Computed properties of ThOPo (P4/nmm)

The starting structure is a guess, made by putting other elements into another crystal's structure, with its cell estimated from like compounds, by learned potentials and a fit to DFT's volumes.

How was it computed?
Our DFT code relaxed the cell in r2SCAN+D3(BJ), with our DFT code's soft PAW datasets, plane waves to 600 eV, Gaussian smearing of 0.02 eV. That geometry also served for the hybrid HSE06+D3(BJ) (our DFT code). A copy was also relaxed with rVV10 (our DFT code).

Computing times, on virtual CPUs of a shared AMD EPYC server
Method | k-points | One run
r2SCAN+D3(BJ) (our DFT code) | 7×7×3 | 42 s on 1 CPU
rVV10 (our DFT code) | 7×7×3 | 37 s on 1 CPU
r2SCAN+rVV10 (VASP) | 7×7×3 | not given
HSE06+D3(BJ) (our DFT code) | 4×4×2 | 59 s on 4 CPUs
HISS (our DFT code) | 4×4×2 | 67 s on 4 CPUs
One run is the wall time to compute the 6-atom cell from scratch, at fixed geometry with those k-points, plus any analysis of its bands, orbitals and charges, which differs between methods. Semilocal runs correct the energies, forces and stresses of HSE06+D3(BJ) (our DFT code) and HISS (our DFT code) for a coarse k-mesh, and a single run's time leaves them out.

Spin-orbit coupling is left out of the properties listed below, though the crystal holds Th. Spin-orbit coupling splits the 6p bands of Po by 2 eV or more, so the gaps, masses and densities of states of a method without it are rough. The HSE06+D3(BJ) k-mesh is coarse, which can put its gap about 0.05 eV off.

What does the calculation predict?
Band gap (eV): r2SCAN+D3(BJ) gives 0.85, HSE06+D3(BJ) gives 1.16, rVV10 gives 0.52
Formation energy (eV/atom): r2SCAN+D3(BJ) gives −2.750, rVV10 gives −2.564
Volume per atom (Å³): r2SCAN+D3(BJ) gives 24.97, rVV10 gives 25.61
Bulk modulus (GPa): rVV10 gives 45
Harmonic-mean electron mass (m_e): r2SCAN+D3(BJ) gives 0.460, HSE06+D3(BJ) gives 0.380, rVV10 gives 0.469

In r2SCAN+D3(BJ) the gap is direct; the valence edge is mainly Po p; the conduction edge is mainly Th d and Th f. The hybrid HISS in our DFT code disagrees on the band gap, giving 1.45 eV. The machine-learned potential PET-MAD-S 1.6+D3(BJ) has no result, as it shrinks the cell's volume by over 3%, and such a cell with this element isn't given.

What is known of its stability?
At 0 K, rVV10 finds no imaginary vibration at the zone centre.

Where are the atoms?
Tetragonal, P4/nmm (No. 129, origin choice 1), with a = 4.064 Å, c = 9.070 Å
O 2a (0, 0, 0)
Po 2c (0, 1/2, 0.334)
Th 2c (1/2, 0, 0.143)